Relaxed point defects in Ag2GeS3 (Cmc21)

Each is one defect in a periodic cell, named by the atoms that it adds and removes. Nearby atoms may have rearranged, and its site needn't be the most stable one. Unless it was free, the lattice is the bulk crystal's, which may come from another functional.

One interstitial H atom (Ag16Ge8HS24, charge +1), loosely relaxed in r2SCAN:
49
Lattice="0 7.0404 -6.4509 0 7.0404 6.4509 11.814 0 0" pbc="T T T"
S 5.879 8.031 -4.331
S 4.077 4.879 -4.01
S 7.755 4.888 -3.981
S 1.557 8.205 -4.026
S 9.88 8.424 -3.98
Ge 5.912 5.912 -3.435
H 2.547 8.952 -3.449
Ge 11.631 9.531 -3.364
Ag 7.68 9.571 -3.257
Ag 1.869 5.763 -3.185
Ag 9.915 6.021 -3.217
Ag 4.697 9.833 -3.01
S 11.805 2.52 -1.073
S 5.913 6.038 -1.093
S 11.794 9.569 -1.069
S 7.74 2.178 -0.756
S 7.728 9.211 -0.755
S 4.058 2.199 -0.734
S 1.842 5.68 -0.693
S 9.941 5.686 -0.719
S 4.013 9.154 -0.737
S 1.855 12.687 -0.698
S 9.941 12.738 -0.724
Ag 1.912 1.049 -0.158
Ge 5.901 1.145 -0.215
Ge 11.789 4.653 -0.211
Ge 5.897 8.156 -0.202
Ge 11.785 11.716 -0.182
Ag 9.94 1.074 -0.051
Ag 4.107 11.584 -0.068
Ag 4.084 4.599 -0.046
Ag 7.723 4.571 -0.016
Ag 1.762 8.082 0.01
Ag 9.93 8.097 -0.021
Ag 7.714 11.63 -0.041
S 5.904 8.095 2.133
S 0.021 4.551 2.16
S 11.746 11.574 2.156
S 4.05 4.946 2.462
S 7.757 4.932 2.485
S 1.837 8.428 2.499
S 9.947 8.409 2.486
Ge 5.91 5.98 3.004
Ge 11.787 9.441 3.027
Ag 9.993 6.013 3.222
Ag 4.053 9.53 3.205
Ag 7.755 9.538 3.194
Ag 1.839 6.04 3.267
S 5.898 6.067 5.344

One interstitial H atom (Ag16Ge8HS24, charge -1), loosely relaxed in r2SCAN:
49
Lattice="0 7.0404 -6.4509 0 7.0404 6.4509 11.814 0 0" pbc="T T T"
S 5.883 8.068 -4.244
S 4.016 4.884 -3.887
S 7.709 4.88 -3.869
S 10.049 8.274 -3.949
S 1.914 8.352 -3.921
Ge 5.856 5.944 -3.391
Ge 0.047 9.364 -3.432
Ag 4.086 9.634 -3.297
Ag 9.971 5.9 -3.2
Ag 1.776 5.959 -3.23
Ag 7.685 9.416 -3.11
S 11.801 2.516 -1.067
S 5.801 6.162 -1.068
S 11.781 9.553 -1.079
S 7.694 2.128 -0.761
S 4.02 9.275 -0.784
S 4.051 2.194 -0.681
S 1.883 5.664 -0.735
S 9.979 5.654 -0.716
S 7.741 9.272 -0.662
S 1.788 12.728 -0.669
S 9.908 12.72 -0.743
Ag 7.459 4.626 -0.18
Ge 0.031 4.656 -0.191
Ge 11.747 11.684 -0.199
Ge 5.869 1.083 -0.141
Ag 1.857 8.096 -0.077
Ge 5.854 8.291 -0.111
Ag 1.844 1.09 -0.002
Ag 9.899 1.07 -0.022
Ag 9.946 8.06 -0.007
Ag 7.647 11.719 0.041
Ag 4.126 4.58 0.098
Ag 4.003 11.62 0.064
H 9.387 3.614 1.529
S 0.214 4.445 2.135
S 8.471 4.38 2.107
S 5.768 8.083 2.126
S 11.769 11.529 2.144
S 4.012 4.981 2.548
S 1.809 8.422 2.454
S 9.915 8.378 2.522
Ge 6.086 5.755 2.993
Ge 11.768 9.41 3.034
Ag 10.14 5.969 3.195
Ag 7.626 9.44 3.162
Ag 1.87 6.092 3.313
Ag 4.006 9.499 3.262
S 5.781 6.052 5.51

One interstitial H atom (Ag16Ge8HS24, atomic moments summing to 0.7 μB), loosely relaxed in r2SCAN:
49
Lattice="0 7.0404 -6.4509 0 7.0404 6.4509 11.814 0 0" pbc="T T T"
S 5.84 8.017 -4.327
S 1.518 8.21 -4.087
S 4.092 4.84 -4.034
S 7.739 4.876 -4.024
S 9.877 8.426 -4.042
H 2.538 8.922 -3.533
Ge 5.907 5.894 -3.446
Ag 1.91 5.835 -3.298
Ag 9.895 6.054 -3.317
Ag 7.706 9.523 -3.293
Ge 11.599 9.597 -3.261
Ag 4.717 9.854 -3.005
S 0 2.617 -1.064
S 5.91 6.031 -1.096
S 1.886 5.741 -0.819
S 9.91 5.752 -0.835
S 7.728 9.207 -0.769
S 4.052 2.197 -0.729
S 7.748 2.18 -0.722
S 4.022 9.163 -0.73
S 11.776 9.452 -0.745
S 1.814 12.657 -0.709
S 9.993 12.703 -0.724
Ge 11.796 4.801 -0.273
Ag 1.871 1.043 -0.183
Ge 5.899 1.155 -0.212
Ge 5.9 8.16 -0.21
Ag 10.012 1.065 -0.093
Ag 4.074 11.613 -0.105
Ag 7.755 11.635 -0.095
Ge 11.792 11.6 -0.108
Ag 4.047 4.604 -0.036
Ag 7.768 4.595 -0.013
Ag 1.844 8.041 0.121
Ag 9.844 8.056 0.121
S 0.011 4.62 1.974
S 5.927 8.092 2.13
S 11.753 11.58 2.218
S 7.76 4.916 2.499
S 4.041 4.963 2.471
S 1.839 8.408 2.604
S 9.938 8.393 2.612
Ge 5.915 5.976 3
Ge 11.787 9.451 3.082
Ag 10.058 5.935 3.214
Ag 4.064 9.513 3.21
Ag 7.75 9.569 3.235
Ag 1.733 5.964 3.251
S 5.905 6.076 5.342
